Relaxed structures from a DFT study of the reaction SiH4(g) → SiH3* + H* (dissociative adsorption) at neighbouring atoms of two dimers in one row (bare Ge and bare Ge) on clean Ge(001)-2×1

They can include metastable forms and reference structures, such as a clean host or a free molecule. Learned potentials proposed many of the starting structures, and made any amorphous part.

A slab (Ge112H36Si), relaxed in r2SCAN+rVV10 with the first 64 atoms held:
149
Lattice="16.001 0 0 0 16.001 0 0 0 25" pbc="T T F"
H 2 0.829 6
H 6 0.829 6
H 10.001 0.829 6
H 14.001 0.829 6
H 2 3.171 6
H 6 3.171 6
H 10.001 3.171 6
H 14.001 3.171 6
H 2 4.829 6
H 6 4.829 6
H 10.001 4.829 6
H 14.001 4.829 6
H 2 7.171 6
H 6 7.171 6
H 10.001 7.171 6
H 14.001 7.171 6
H 2 8.83 6
H 6 8.83 6
H 10.001 8.83 6
H 14.001 8.83 6
H 2 11.172 6
H 6 11.172 6
H 10.001 11.172 6
H 14.001 11.172 6
H 2 12.83 6
H 6 12.83 6
H 10.001 12.83 6
H 14.001 12.83 6
H 2 15.172 6
H 6 15.172 6
H 10.001 15.172 6
H 14.001 15.172 6
Ge 2 2 7
Ge 6 2 7
Ge 10.001 2 7
Ge 14.001 2 7
Ge 2 6 7
Ge 6 6 7
Ge 10.001 6 7
Ge 14.001 6 7
Ge 2 10.001 7
Ge 6 10.001 7
Ge 10.001 10.001 7
Ge 14.001 10.001 7
Ge 2 14.001 7
Ge 6 14.001 7
Ge 10.001 14.001 7
Ge 14.001 14.001 7
Ge 0 2 8.414
Ge 4 2 8.414
Ge 8.001 2 8.414
Ge 12.001 2 8.414
Ge 0 6 8.414
Ge 4 6 8.414
Ge 8.001 6 8.414
Ge 12.001 6 8.414
Ge 0 10.001 8.414
Ge 4 10.001 8.414
Ge 8.001 10.001 8.414
Ge 12.001 10.001 8.414
Ge 0 14.001 8.414
Ge 4 14.001 8.414
Ge 8.001 14.001 8.414
Ge 12.001 14.001 8.414
Ge 4.064 0 9.825
Ge 7.988 0 9.825
Ge 12.061 0 9.825
Ge 15.986 0 9.825
Ge 4.014 4 9.826
Ge 7.939 4.001 9.826
Ge 12.015 3.997 9.82
Ge 15.938 4 9.824
Ge 4.063 8 9.824
Ge 7.987 8.001 9.823
Ge 12.063 8 9.821
Ge 15.987 8.001 9.825
Ge 4.015 12 9.826
Ge 7.939 12 9.826
Ge 12.015 12.003 9.82
Ge 15.938 12.001 9.824
Ge 2.032 0.001 11.144
Ge 10.031 0 11.149
Ge 1.968 4.001 11.146
Ge 9.975 3.995 11.143
Ge 2.031 8.001 11.144
Ge 10.033 8 11.14
Ge 1.968 12 11.146
Ge 9.976 12.003 11.143
Ge 6.032 0 11.332
Ge 14.029 0 11.331
Ge 5.971 4.003 11.334
Ge 13.968 3.998 11.325
Ge 6.029 8.001 11.33
Ge 14.028 8.001 11.326
Ge 5.971 11.999 11.334
Ge 13.968 12.003 11.325
Ge 1.998 2 12.536
Ge 9.999 1.999 12.54
Ge 1.997 6.002 12.535
Ge 9.999 5.995 12.519
Ge 1.997 9.999 12.538
Ge 9.999 10.004 12.521
Ge 1.999 14.002 12.533
Ge 9.999 14 12.536
Ge 6.001 2.001 12.794
Ge 13.996 2.001 12.79
Ge 6 6.005 12.797
Ge 13.986 5.998 12.783
Ge 6 9.997 12.796
Ge 13.987 10.004 12.782
Ge 6.001 14 12.795
Ge 13.996 14.001 12.792
Ge 3.912 1.872 14.13
Ge 11.911 1.875 14.134
Ge 0.083 2.126 14.127
Ge 8.086 2.133 14.137
Ge 0.072 5.862 14.117
Ge 8.111 5.873 14.098
Ge 3.908 6.131 14.134
Ge 11.903 6.139 14.123
Ge 3.909 9.874 14.136
Ge 11.904 9.866 14.123
Ge 0.071 10.136 14.118
Ge 8.108 10.129 14.1
Ge 0.085 13.871 14.126
Ge 8.089 13.869 14.135
Ge 3.911 14.132 14.129
Ge 11.909 14.13 14.133
Ge 0.983 -0.001 14.916
Ge 8.988 0.002 14.922
Ge 3.009 4 14.917
Ge 11.007 4.008 14.908
Ge 0.945 7.999 14.897
Ge 3.009 12.005 14.917
Ge 11.009 11.997 14.909
Ge 8.964 8.001 14.997
Ge 3.374 0.001 15.742
Ge 11.38 0.002 15.745
Ge 0.616 4 15.738
Ge 8.622 4.019 15.732
Ge 3.322 8.001 15.731
Ge 0.618 12 15.737
Ge 8.622 11.984 15.733
Ge 11.41 8.003 15.768
H 6.184 6.774 16.679
H 6.191 9.238 16.709
H 8.256 7.997 16.891
Si 6.768 7.997 17.264
H 6.725 7.979 18.744

A slab (Ge112H36Si), relaxed in r2SCAN+rVV10 with the first 64 atoms held:
149
Lattice="16.001 0 0 0 16.001 0 0 0 25" pbc="T T F"
H 2 0.829 6
H 6 0.829 6
H 10.001 0.829 6
H 14.001 0.829 6
H 2 3.171 6
H 6 3.171 6
H 10.001 3.171 6
H 14.001 3.171 6
H 2 4.829 6
H 6 4.829 6
H 10.001 4.829 6
H 14.001 4.829 6
H 2 7.171 6
H 6 7.171 6
H 10.001 7.171 6
H 14.001 7.171 6
H 2 8.83 6
H 6 8.83 6
H 10.001 8.83 6
H 14.001 8.83 6
H 2 11.172 6
H 6 11.172 6
H 10.001 11.172 6
H 14.001 11.172 6
H 2 12.83 6
H 6 12.83 6
H 10.001 12.83 6
H 14.001 12.83 6
H 2 15.172 6
H 6 15.172 6
H 10.001 15.172 6
H 14.001 15.172 6
Ge 2 2 7
Ge 6 2 7
Ge 10.001 2 7
Ge 14.001 2 7
Ge 2 6 7
Ge 6 6 7
Ge 10.001 6 7
Ge 14.001 6 7
Ge 2 10.001 7
Ge 6 10.001 7
Ge 10.001 10.001 7
Ge 14.001 10.001 7
Ge 2 14.001 7
Ge 6 14.001 7
Ge 10.001 14.001 7
Ge 14.001 14.001 7
Ge 0 2 8.414
Ge 4 2 8.414
Ge 8.001 2 8.414
Ge 12.001 2 8.414
Ge 0 6 8.414
Ge 4 6 8.414
Ge 8.001 6 8.414
Ge 12.001 6 8.414
Ge 0 10.001 8.414
Ge 4 10.001 8.414
Ge 8.001 10.001 8.414
Ge 12.001 10.001 8.414
Ge 0 14.001 8.414
Ge 4 14.001 8.414
Ge 8.001 14.001 8.414
Ge 12.001 14.001 8.414
Ge 4.065 0 9.824
Ge 7.989 0 9.825
Ge 12.062 0 9.825
Ge 15.987 0 9.826
Ge 4.014 4 9.826
Ge 7.938 4.001 9.825
Ge 12.015 3.997 9.82
Ge 15.937 4 9.824
Ge 4.064 8 9.823
Ge 7.988 8.001 9.823
Ge 12.064 8 9.821
Ge 15.986 8.001 9.825
Ge 4.014 12 9.826
Ge 7.938 12 9.825
Ge 12.015 12.003 9.82
Ge 15.936 12.001 9.823
Ge 2.033 0.001 11.144
Ge 10.032 0.001 11.149
Ge 1.967 4.002 11.145
Ge 9.974 3.997 11.14
Ge 2.032 8.001 11.143
Ge 10.035 8.001 11.14
Ge 1.967 12 11.144
Ge 9.974 12.004 11.141
Ge 6.032 0 11.332
Ge 14.029 0 11.331
Ge 5.971 4.003 11.333
Ge 13.967 3.999 11.326
Ge 6.03 8 11.328
Ge 14.028 8.001 11.328
Ge 5.971 11.998 11.333
Ge 13.967 12.002 11.326
Ge 1.999 2.001 12.535
Ge 9.998 2.002 12.539
Ge 1.998 6.003 12.536
Ge 10 5.996 12.517
Ge 1.996 9.999 12.536
Ge 9.999 10.006 12.52
Ge 1.998 14.001 12.533
Ge 9.997 14 12.536
Ge 6.001 2.002 12.793
Ge 13.995 2.001 12.79
Ge 6.001 6.005 12.796
Ge 13.986 5.998 12.785
Ge 6 9.996 12.794
Ge 13.985 10.003 12.784
Ge 6.001 14 12.793
Ge 13.995 14 12.791
Ge 3.913 1.873 14.128
Ge 11.911 1.874 14.134
Ge 0.082 2.128 14.126
Ge 8.085 2.133 14.136
Ge 0.072 5.863 14.119
Ge 8.112 5.87 14.095
Ge 3.91 6.134 14.135
Ge 11.902 6.138 14.123
Ge 3.908 9.872 14.132
Ge 11.902 9.862 14.124
Ge 0.071 10.135 14.118
Ge 8.109 10.128 14.097
Ge 0.083 13.871 14.125
Ge 8.086 13.868 14.135
Ge 3.912 14.132 14.128
Ge 11.908 14.128 14.131
Ge 0.983 -0.001 14.913
Ge 8.985 0 14.92
Ge 3.012 4.002 14.915
Ge 11.009 4.007 14.911
Ge 0.95 7.999 14.899
Ge 3.011 12.004 14.914
Ge 11.008 11.995 14.909
Ge 8.966 7.999 14.989
Ge 3.374 0.002 15.741
Ge 11.376 -0.001 15.743
Ge 0.619 4 15.737
Ge 8.621 4.02 15.733
Ge 3.328 8.003 15.734
Ge 0.619 11.999 15.737
Ge 8.62 11.981 15.733
Ge 11.404 7.999 15.769
H 6.201 6.762 16.695
H 6.195 9.229 16.697
H 8.27 8 16.844
Si 6.79 7.996 17.25
H 6.807 7.995 18.73

A slab (Ge112H36Si), relaxed in r2SCAN+rVV10 with the first 64 atoms held:
149
Lattice="16.001 0 0 0 16.001 0 0 0 25" pbc="T T F"
H 2 0.829 6
H 6 0.829 6
H 10.001 0.829 6
H 14.001 0.829 6
H 2 3.171 6
H 6 3.171 6
H 10.001 3.171 6
H 14.001 3.171 6
H 2 4.829 6
H 6 4.829 6
H 10.001 4.829 6
H 14.001 4.829 6
H 2 7.171 6
H 6 7.171 6
H 10.001 7.171 6
H 14.001 7.171 6
H 2 8.83 6
H 6 8.83 6
H 10.001 8.83 6
H 14.001 8.83 6
H 2 11.172 6
H 6 11.172 6
H 10.001 11.172 6
H 14.001 11.172 6
H 2 12.83 6
H 6 12.83 6
H 10.001 12.83 6
H 14.001 12.83 6
H 2 15.172 6
H 6 15.172 6
H 10.001 15.172 6
H 14.001 15.172 6
Ge 2 2 7
Ge 6 2 7
Ge 10.001 2 7
Ge 14.001 2 7
Ge 2 6 7
Ge 6 6 7
Ge 10.001 6 7
Ge 14.001 6 7
Ge 2 10.001 7
Ge 6 10.001 7
Ge 10.001 10.001 7
Ge 14.001 10.001 7
Ge 2 14.001 7
Ge 6 14.001 7
Ge 10.001 14.001 7
Ge 14.001 14.001 7
Ge 0 2 8.414
Ge 4 2 8.414
Ge 8.001 2 8.414
Ge 12.001 2 8.414
Ge 0 6 8.414
Ge 4 6 8.414
Ge 8.001 6 8.414
Ge 12.001 6 8.414
Ge 0 10.001 8.414
Ge 4 10.001 8.414
Ge 8.001 10.001 8.414
Ge 12.001 10.001 8.414
Ge 0 14.001 8.414
Ge 4 14.001 8.414
Ge 8.001 14.001 8.414
Ge 12.001 14.001 8.414
Ge 4.065 0 9.823
Ge 7.989 0 9.824
Ge 12.064 0 9.823
Ge 15.987 0.001 9.825
Ge 4.012 4 9.824
Ge 7.939 4.001 9.824
Ge 12.015 3.998 9.822
Ge 15.935 4.001 9.824
Ge 4.063 8.001 9.823
Ge 7.988 8.001 9.823
Ge 12.063 8.001 9.822
Ge 15.986 8.001 9.825
Ge 4.013 12 9.825
Ge 7.939 12 9.825
Ge 12.015 12.001 9.823
Ge 15.936 12 9.825
Ge 2.033 0.001 11.143
Ge 10.033 0 11.145
Ge 1.965 4.001 11.144
Ge 9.974 3.996 11.143
Ge 2.032 8.002 11.143
Ge 10.033 8 11.142
Ge 1.967 12 11.145
Ge 9.974 11.999 11.144
Ge 6.032 0.001 11.329
Ge 14.03 0 11.331
Ge 5.969 4 11.327
Ge 13.968 4.001 11.331
Ge 6.03 8.002 11.326
Ge 14.029 8.001 11.329
Ge 5.97 12 11.329
Ge 13.968 12 11.331
Ge 1.999 2.001 12.534
Ge 9.999 1.998 12.538
Ge 1.996 6.002 12.532
Ge 9.998 5.995 12.522
Ge 1.998 9.999 12.537
Ge 9.995 10.002 12.53
Ge 2 14.001 12.532
Ge 10.003 14.001 12.531
Ge 6 2.001 12.789
Ge 13.996 2.001 12.791
Ge 5.997 6.001 12.784
Ge 13.989 6.002 12.792
Ge 5.999 10 12.79
Ge 13.989 9.999 12.792
Ge 6 14.001 12.789
Ge 13.997 14.001 12.792
Ge 3.914 1.871 14.127
Ge 11.91 1.873 14.133
Ge 0.084 2.128 14.127
Ge 8.083 2.135 14.133
Ge 0.08 5.868 14.125
Ge 8.098 5.867 14.09
Ge 3.912 6.129 14.124
Ge 11.9 6.141 14.13
Ge 3.914 9.871 14.13
Ge 11.901 9.86 14.131
Ge 0.08 10.128 14.127
Ge 8.097 10.137 14.106
Ge 0.086 13.87 14.126
Ge 8.088 13.878 14.123
Ge 3.913 14.131 14.127
Ge 11.911 14.133 14.131
Ge 0.985 -0.001 14.912
Ge 8.985 0.006 14.919
Ge 3.013 4 14.912
Ge 11.005 4.006 14.907
Ge 0.977 7.998 14.915
Ge 3.014 12.001 14.914
Ge 11.01 11.999 14.905
Ge 8.94 7.998 14.982
Ge 3.376 0.001 15.74
Ge 11.376 0.002 15.746
Ge 0.622 3.999 15.739
Ge 8.616 4.02 15.729
Ge 3.371 7.997 15.737
Ge 0.623 11.999 15.739
Ge 8.624 12.004 15.726
Ge 11.379 8 15.771
H 8.012 7.774 16.753
H 6.274 9.416 17.125
Si 7.343 8.655 17.802
H 8.388 9.534 18.365
H 6.804 7.716 18.81

A slab (Ge112H38Si), relaxed in r2SCAN+rVV10 with the first 64 atoms held:
151
Lattice="16.001 0 0 0 16.001 0 0 0 25" pbc="T T F"
H 2 0.829 6
H 6 0.829 6
H 10.001 0.829 6
H 14.001 0.829 6
H 2 3.171 6
H 6 3.171 6
H 10.001 3.171 6
H 14.001 3.171 6
H 2 4.829 6
H 6 4.829 6
H 10.001 4.829 6
H 14.001 4.829 6
H 2 7.171 6
H 6 7.171 6
H 10.001 7.171 6
H 14.001 7.171 6
H 2 8.83 6
H 6 8.83 6
H 10.001 8.83 6
H 14.001 8.83 6
H 2 11.172 6
H 6 11.172 6
H 10.001 11.172 6
H 14.001 11.172 6
H 2 12.83 6
H 6 12.83 6
H 10.001 12.83 6
H 14.001 12.83 6
H 2 15.172 6
H 6 15.172 6
H 10.001 15.172 6
H 14.001 15.172 6
Ge 2 2 7
Ge 6 2 7
Ge 10.001 2 7
Ge 14.001 2 7
Ge 2 6 7
Ge 6 6 7
Ge 10.001 6 7
Ge 14.001 6 7
Ge 2 10.001 7
Ge 6 10.001 7
Ge 10.001 10.001 7
Ge 14.001 10.001 7
Ge 2 14.001 7
Ge 6 14.001 7
Ge 10.001 14.001 7
Ge 14.001 14.001 7
Ge 0 2 8.414
Ge 4 2 8.414
Ge 8.001 2 8.414
Ge 12.001 2 8.414
Ge 0 6 8.414
Ge 4 6 8.414
Ge 8.001 6 8.414
Ge 12.001 6 8.414
Ge 0 10.001 8.414
Ge 4 10.001 8.414
Ge 8.001 10.001 8.414
Ge 12.001 10.001 8.414
Ge 0 14.001 8.414
Ge 4 14.001 8.414
Ge 8.001 14.001 8.414
Ge 12.001 14.001 8.414
Ge 4.058 0.001 9.821
Ge 7.987 0.004 9.822
Ge 12.06 0.002 9.825
Ge 15.981 0 9.829
Ge 4.02 4 9.828
Ge 7.943 3.999 9.826
Ge 12.014 3.996 9.822
Ge 15.942 3.999 9.822
Ge 4.061 8 9.823
Ge 7.981 7.999 9.819
Ge 12.049 8 9.822
Ge 15.985 8.001 9.827
Ge 4.016 12 9.826
Ge 7.953 12.001 9.822
Ge 12.021 12.002 9.819
Ge 15.94 12.002 9.824
Ge 2.029 0 11.145
Ge 10.027 0.003 11.146
Ge 1.971 4 11.144
Ge 9.976 4.001 11.149
Ge 2.031 8.001 11.147
Ge 10.016 8.002 11.141
Ge 1.97 12.001 11.147
Ge 9.986 11.999 11.142
Ge 6.027 0.007 11.32
Ge 5.979 4.007 11.337
Ge 13.973 3.993 11.323
Ge 6.027 7.993 11.328
Ge 14.017 8.006 11.323
Ge 5.982 11.995 11.32
Ge 13.974 12.008 11.33
Ge 14.023 15.994 11.338
Ge 2 2 12.534
Ge 10 2 12.546
Ge 2.001 5.999 12.535
Ge 9.965 5.998 12.513
Ge 2.001 10.001 12.538
Ge 10.004 10 12.503
Ge 2 14.002 12.536
Ge 10.042 14.007 12.508
Ge 5.999 2.001 12.792
Ge 14.002 1.999 12.794
Ge 6.019 6.001 12.807
Ge 14.014 5.998 12.772
Ge 6 9.999 12.783
Ge 14 10.003 12.786
Ge 5.985 14.003 12.768
Ge 13.982 13.999 12.811
Ge 3.913 1.874 14.129
Ge 11.919 1.851 14.145
Ge 0.089 2.126 14.13
Ge 8.08 2.141 14.143
Ge 0.088 5.868 14.131
Ge 8.124 5.909 14.122
Ge 11.902 6.021 14.064
Ge 3.919 6.132 14.126
Ge 3.919 9.871 14.131
Ge 8.121 10 14.056
Ge 11.879 10.003 14.067
Ge 0.084 10.132 14.132
Ge 0.083 13.869 14.129
Ge 8.099 13.971 14.051
Ge 3.914 14.133 14.132
Ge 11.874 14.093 14.126
Ge 9.033 0.042 14.942
Ge 10.96 3.947 14.939
Ge 3.016 4.005 14.916
Ge 0.984 8.001 14.915
Ge 3.018 12 14.916
Ge 0.987 15.996 14.917
Ge 8.715 7.978 15.31
Ge 11.209 8.008 15.328
Ge 8.771 11.992 15.342
Ge 11.27 12.026 15.311
Ge 3.379 0.004 15.745
Ge 0.624 3.996 15.744
Ge 8.577 4.027 15.739
Ge 3.376 7.999 15.742
Ge 0.627 12.002 15.744
Ge 11.417 15.971 15.744
H 8.215 8.016 16.765
H 11.77 7.986 16.76
H 11.768 11.989 16.769
H 6.343 12.06 17.405
Si 7.826 12.085 17.517
H 8.239 13.347 18.182
H 8.273 10.93 18.335

A slab (Ge112H36Si), relaxed in r2SCAN+rVV10 with the first 64 atoms held:
149
Lattice="16.001 0 0 0 16.001 0 0 0 25" pbc="T T F"
H 2 0.829 6
H 6 0.829 6
H 10.001 0.829 6
H 14.001 0.829 6
H 2 3.171 6
H 6 3.171 6
H 10.001 3.171 6
H 14.001 3.171 6
H 2 4.829 6
H 6 4.829 6
H 10.001 4.829 6
H 14.001 4.829 6
H 2 7.171 6
H 6 7.171 6
H 10.001 7.171 6
H 14.001 7.171 6
H 2 8.83 6
H 6 8.83 6
H 10.001 8.83 6
H 14.001 8.83 6
H 2 11.172 6
H 6 11.172 6
H 10.001 11.172 6
H 14.001 11.172 6
H 2 12.83 6
H 6 12.83 6
H 10.001 12.83 6
H 14.001 12.83 6
H 2 15.172 6
H 6 15.172 6
H 10.001 15.172 6
H 14.001 15.172 6
Ge 2 2 7
Ge 6 2 7
Ge 10.001 2 7
Ge 14.001 2 7
Ge 2 6 7
Ge 6 6 7
Ge 10.001 6 7
Ge 14.001 6 7
Ge 2 10.001 7
Ge 6 10.001 7
Ge 10.001 10.001 7
Ge 14.001 10.001 7
Ge 2 14.001 7
Ge 6 14.001 7
Ge 10.001 14.001 7
Ge 14.001 14.001 7
Ge 0 2 8.414
Ge 4 2 8.414
Ge 8.001 2 8.414
Ge 12.001 2 8.414
Ge 0 6 8.414
Ge 4 6 8.414
Ge 8.001 6 8.414
Ge 12.001 6 8.414
Ge 0 10.001 8.414
Ge 4 10.001 8.414
Ge 8.001 10.001 8.414
Ge 12.001 10.001 8.414
Ge 0 14.001 8.414
Ge 4 14.001 8.414
Ge 8.001 14.001 8.414
Ge 12.001 14.001 8.414
Ge 4.056 0.002 9.817
Ge 7.982 -0.001 9.82
Ge 12.065 0 9.82
Ge 15.988 0.002 9.822
Ge 4.016 4.002 9.829
Ge 7.942 4 9.829
Ge 12.009 3.996 9.827
Ge 15.934 4.001 9.825
Ge 4.065 7.999 9.822
Ge 7.992 8.004 9.832
Ge 12.06 8.001 9.825
Ge 15.99 8 9.825
Ge 4.014 11.999 9.824
Ge 7.943 12 9.821
Ge 12.021 12.001 9.819
Ge 15.939 12 9.822
Ge 2.029 0.002 11.143
Ge 10.03 0.009 11.135
Ge 1.965 4.002 11.143
Ge 2.035 7.998 11.143
Ge 1.969 11.998 11.144
Ge 9.981 11.979 11.136
Ge 9.971 4.009 11.157
Ge 10.039 7.988 11.161
Ge 6.02 0.014 11.316
Ge 14.031 0.01 11.324
Ge 5.975 4.016 11.337
Ge 13.965 4.006 11.33
Ge 6.027 7.989 11.33
Ge 14.03 7.991 11.324
Ge 5.976 11.99 11.324
Ge 13.972 11.995 11.328
Ge 1.996 2.001 12.533
Ge 10.004 1.993 12.541
Ge 1.996 6 12.537
Ge 1.996 9.999 12.535
Ge 9.974 10.005 12.538
Ge 1.997 14.001 12.528
Ge 10.005 13.992 12.493
Ge 9.968 5.992 12.552
Ge 5.992 2.007 12.787
Ge 13.995 2.005 12.79
Ge 6.026 6.005 12.82
Ge 13.973 6 12.799
Ge 5.989 9.991 12.786
Ge 13.995 9.989 12.782
Ge 5.961 14.008 12.756
Ge 14.011 14.007 12.774
Ge 8.064 14 14.045
Ge 3.908 1.879 14.127
Ge 11.912 1.892 14.138
Ge 0.081 2.133 14.127
Ge 8.072 2.172 14.132
Ge 0.071 5.869 14.122
Ge 8.122 5.952 14.146
Ge 3.918 6.135 14.126
Ge 11.887 6.153 14.14
Ge 11.91 9.798 14.119
Ge 3.909 9.864 14.132
Ge 8.087 9.936 14.091
Ge 0.079 10.122 14.122
Ge 0.087 13.874 14.123
Ge 3.902 14.132 14.131
Ge 11.915 14.163 14.091
Ge 0.982 0.005 14.912
Ge 9.005 0.071 14.931
Ge 3.009 4.011 14.913
Ge 10.989 4.022 14.905
Ge 0.976 7.993 14.914
Ge 3.011 11.995 14.911
Ge 11.193 11.982 14.88
Ge 8.725 11.988 15.287
Ge 8.807 7.973 15.377
Ge 3.374 0.008 15.741
Ge 11.398 0.004 15.743
Ge 0.618 4.004 15.739
Ge 8.611 4.042 15.723
Ge 3.366 7.995 15.744
Ge 0.616 11.997 15.734
Ge 11.354 7.991 15.795
H 8.086 8.012 16.744
Si 8.161 12.142 17.589
H 6.682 12.16 17.718
H 8.712 13.406 18.141
H 8.713 10.988 18.34

A slab (Ge112H36Si), relaxed in r2SCAN+rVV10 with the first 64 atoms held:
149
Lattice="16.001 0 0 0 16.001 0 0 0 25" pbc="T T F"
H 2 0.829 6
H 6 0.829 6
H 10.001 0.829 6
H 14.001 0.829 6
H 2 3.171 6
H 6 3.171 6
H 10.001 3.171 6
H 14.001 3.171 6
H 2 4.829 6
H 6 4.829 6
H 10.001 4.829 6
H 14.001 4.829 6
H 2 7.171 6
H 6 7.171 6
H 10.001 7.171 6
H 14.001 7.171 6
H 2 8.83 6
H 6 8.83 6
H 10.001 8.83 6
H 14.001 8.83 6
H 2 11.172 6
H 6 11.172 6
H 10.001 11.172 6
H 14.001 11.172 6
H 2 12.83 6
H 6 12.83 6
H 10.001 12.83 6
H 14.001 12.83 6
H 2 15.172 6
H 6 15.172 6
H 10.001 15.172 6
H 14.001 15.172 6
Ge 2 2 7
Ge 6 2 7
Ge 10.001 2 7
Ge 14.001 2 7
Ge 2 6 7
Ge 6 6 7
Ge 10.001 6 7
Ge 14.001 6 7
Ge 2 10.001 7
Ge 6 10.001 7
Ge 10.001 10.001 7
Ge 14.001 10.001 7
Ge 2 14.001 7
Ge 6 14.001 7
Ge 10.001 14.001 7
Ge 14.001 14.001 7
Ge 0 2 8.414
Ge 4 2 8.414
Ge 8.001 2 8.414
Ge 12.001 2 8.414
Ge 0 6 8.414
Ge 4 6 8.414
Ge 8.001 6 8.414
Ge 12.001 6 8.414
Ge 0 10.001 8.414
Ge 4 10.001 8.414
Ge 8.001 10.001 8.414
Ge 12.001 10.001 8.414
Ge 0 14.001 8.414
Ge 4 14.001 8.414
Ge 8.001 14.001 8.414
Ge 12.001 14.001 8.414
Ge 4.055 0.003 9.817
Ge 7.981 -0.001 9.821
Ge 12.063 0 9.821
Ge 15.986 0.002 9.822
Ge 4.016 4.002 9.829
Ge 7.942 4 9.829
Ge 12.009 3.996 9.827
Ge 15.934 4.001 9.825
Ge 4.065 7.999 9.822
Ge 7.992 8.003 9.831
Ge 12.059 8.001 9.825
Ge 15.99 8 9.824
Ge 4.013 11.999 9.824
Ge 7.944 12 9.822
Ge 12.023 12.001 9.818
Ge 15.94 12 9.823
Ge 2.028 0.003 11.143
Ge 10.027 0.006 11.136
Ge 1.965 4.002 11.144
Ge 2.035 7.999 11.144
Ge 1.969 12 11.146
Ge 9.983 11.981 11.135
Ge 9.971 4.002 11.158
Ge 10.039 7.985 11.161
Ge 6.019 0.015 11.317
Ge 14.03 0.009 11.325
Ge 5.974 4.014 11.337
Ge 13.965 4.005 11.331
Ge 6.026 7.988 11.329
Ge 14.03 7.992 11.323
Ge 5.975 11.991 11.324
Ge 13.972 11.997 11.329
Ge 1.995 2.001 12.534
Ge 10.001 1.987 12.542
Ge 1.997 6.001 12.538
Ge 1.997 10 12.535
Ge 9.976 10.006 12.533
Ge 1.996 14.003 12.529
Ge 10.005 13.993 12.494
Ge 9.969 5.986 12.552
Ge 5.991 2.007 12.788
Ge 13.993 2.005 12.792
Ge 6.024 6.004 12.818
Ge 13.976 6.001 12.798
Ge 5.986 9.992 12.783
Ge 13.996 9.99 12.783
Ge 5.959 14.009 12.756
Ge 14.01 14.008 12.777
Ge 8.064 14 14.043
Ge 3.906 1.879 14.127
Ge 11.907 1.891 14.137
Ge 0.08 2.133 14.128
Ge 8.071 2.171 14.134
Ge 0.073 5.87 14.124
Ge 8.122 5.948 14.145
Ge 3.917 6.136 14.128
Ge 11.888 6.153 14.138
Ge 11.908 9.8 14.116
Ge 3.909 9.866 14.132
Ge 8.087 9.937 14.082
Ge 0.08 10.124 14.124
Ge 0.087 13.875 14.125
Ge 3.9 14.135 14.132
Ge 11.912 14.164 14.094
Ge 0.982 0.006 14.916
Ge 9 0.071 14.939
Ge 3.01 4.011 14.914
Ge 10.986 4.025 14.903
Ge 0.979 7.994 14.915
Ge 3.011 11.997 14.912
Ge 11.19 11.982 14.883
Ge 8.721 11.987 15.283
Ge 8.801 7.973 15.37
Ge 3.375 0.009 15.744
Ge 11.398 0.006 15.748
Ge 0.619 4.004 15.74
Ge 8.61 4.042 15.724
Ge 3.369 7.998 15.747
Ge 0.618 11.998 15.735
Ge 11.347 7.992 15.787
H 8.081 8.013 16.737
Si 8.102 12.134 17.57
H 6.619 12.17 17.644
H 8.65 13.386 18.149
H 8.609 10.966 18.331
